Relaxed structures from a DFT study of P on N's site next to interstitial N in GaN (P63mc)

They can include metastable forms, forms that only their symmetry keeps from distorting, and reference structures, such as a clean host or a free molecule. Many lattices were held, and may come from another functional. Learned potentials proposed many of the starting structures, and made any amorphous part.

A supercell with the defect (78 Ga, 78 N and 1 P atoms, charge +1), relaxed in r2SCAN:
157
Lattice="11.1438 -2.7574 5.1846 -1.592 -8.2721 10.3692 6.3679 -5.5148 -10.3692" pbc="T T T"
N 8.014 -6.495 -8.36
Ga 6.363 -7.349 -7.781
N 9.522 -7.378 -5.798
N 12.61 -7.359 -5.831
N 6.355 -7.337 -5.832
N 4.781 -4.586 -5.823
Ga 6.396 -9.173 -5.228
Ga 4.765 -6.433 -5.186
Ga 11.078 -6.434 -5.16
Ga 7.949 -6.464 -5.148
N 6.432 -9.142 -3.284
N 9.553 -9.195 -3.223
N 12.728 -9.186 -3.245
N 15.901 -9.199 -3.231
N 4.773 -6.432 -3.235
N 7.972 -6.429 -3.213
N 11.144 -6.43 -3.216
N 3.183 -3.677 -3.236
N 6.368 -3.678 -3.242
Ga 4.78 -9.892 -2.771
Ga 7.97 -10.111 -2.584
Ga 11.146 -10.108 -2.596
Ga 14.313 -10.107 -2.613
Ga 9.555 -7.357 -2.579
Ga 12.737 -7.357 -2.595
Ga 15.913 -7.389 -2.569
Ga 6.38 -7.32 -2.584
Ga 4.778 -4.592 -2.597
Ga 7.961 -4.589 -2.6
N 4.681 -9.775 -0.83
N 14.317 -10.084 -0.661
N 7.957 -4.6 -0.656
N 7.947 -10.121 -0.631
N 11.136 -10.101 -0.643
N 3.136 -7.259 -0.649
N 6.376 -7.346 -0.64
N 9.551 -7.349 -0.633
N 12.741 -7.344 -0.648
N 4.799 -4.611 -0.647
N 11.167 -4.598 -0.637
N 3.243 -1.905 -0.646
N 6.561 -12.983 -0.486
Ga 14.299 -11.917 -0.059
Ga 11.163 -11.936 -0.008
Ga 6.355 -9.188 -0.022
Ga 9.547 -9.181 0.004
Ga 12.726 -9.177 -0.007
Ga 4.78 -6.435 -0.005
Ga 7.959 -6.43 0.003
Ga 11.148 -6.437 -0.002
Ga 14.326 -6.429 0.001
Ga 3.21 -3.724 0.002
Ga 6.377 -3.68 -0.004
Ga 9.555 -3.709 -0.049
Ga 1.658 -1.093 0.049
Ga 8.069 -11.93 0.063
P 5.091 -12.785 0.506
N 11.142 -11.926 1.945
N 14.268 -11.885 1.88
N 3.197 -9.207 1.94
N 6.38 -9.203 1.927
N 12.714 -9.166 1.943
N 4.776 -6.454 1.948
N 11.142 -6.435 1.944
N 9.548 -3.746 1.887
N 9.536 -14.706 1.956
N 8.009 -11.951 2.004
N 9.545 -9.186 1.953
N 1.582 -6.445 1.967
N 7.954 -6.443 1.953
N 3.199 -3.711 1.953
N 6.374 -3.679 1.951
N 4.947 -12.025 2.064
Ga 9.595 -12.875 2.617
Ga 12.721 -12.846 2.558
Ga 4.81 -10.107 2.568
Ga 7.969 -10.107 2.609
Ga 11.136 -10.093 2.593
Ga 14.299 -10.063 2.585
Ga 3.182 -7.355 2.6
Ga 6.369 -7.364 2.586
Ga 9.55 -7.349 2.591
Ga 12.728 -7.339 2.597
Ga 1.596 -4.604 2.594
Ga 4.789 -4.618 2.592
Ga 7.952 -4.615 2.608
Ga 11.146 -4.607 2.587
Ga 3.221 -1.894 2.628
Ga 6.338 -1.84 2.589
Ga 6.537 -12.958 2.746
N 13.881 -15.681 4.256
Ga 15.255 -14.313 4.281
N 12.719 -12.843 4.526
N 1.59 -10.105 4.546
N 4.779 -10.12 4.522
N 11.127 -10.095 4.548
N 3.173 -7.359 4.549
N 6.367 -7.359 4.541
N 9.541 -7.358 4.544
N 1.602 -4.61 4.545
N 4.779 -4.61 4.54
N 11.157 -4.621 4.525
N 6.407 -12.886 4.64
N 9.552 -12.867 4.568
N 7.956 -10.109 4.558
N 12.724 -7.33 4.55
N 7.983 -4.589 4.554
Ga 12.555 -14.686 5.175
Ga 4.786 -11.951 5.184
Ga 7.986 -11.93 5.233
Ga 11.126 -11.922 5.193
Ga 14.244 -11.813 5.189
Ga 3.188 -9.197 5.177
Ga 6.366 -9.192 5.185
Ga 9.54 -9.182 5.196
Ga 12.696 -9.149 5.198
Ga 1.589 -6.439 5.203
Ga 4.774 -6.441 5.175
Ga 7.961 -6.421 5.179
Ga 11.12 -6.44 5.185
Ga 3.194 -3.698 5.195
Ga 6.372 -3.684 5.169
Ga 9.609 -3.586 5.171
N 12.759 -14.707 7.119
N 11.156 -11.942 7.145
N 3.183 -9.189 7.128
N 6.366 -9.196 7.138
N 4.765 -6.428 7.123
N 7.962 -6.436 7.135
N 11.143 -6.436 7.146
N 7.976 -11.935 7.175
N 9.552 -9.187 7.154
N 1.578 -6.439 7.168
Ga 6.359 -7.345 7.74
Ga 9.569 -12.868 7.788
Ga 12.742 -12.869 7.779
Ga 1.606 -10.12 7.778
Ga 4.768 -10.116 7.762
Ga 7.963 -10.096 7.794
Ga 11.135 -10.107 7.802
Ga 0.017 -7.358 7.848
Ga 3.193 -7.356 7.78
Ga 9.549 -7.349 7.784
N 4.765 -10.123 9.703
N 3.226 -7.362 9.731
N 6.364 -7.333 9.681
N 7.961 -10.1 9.766
N 11.124 -10.101 9.773
N 9.551 -7.347 9.761
Ga 6.326 -9.163 10.294
Ga 11.149 -11.945 10.394
Ga 3.193 -9.2 10.375
Ga 9.543 -9.178 10.403
N 6.271 -9.138 12.22
N 11.147 -11.931 12.357
N 9.502 -9.152 12.504
Ga 7.763 -10.2 12.74
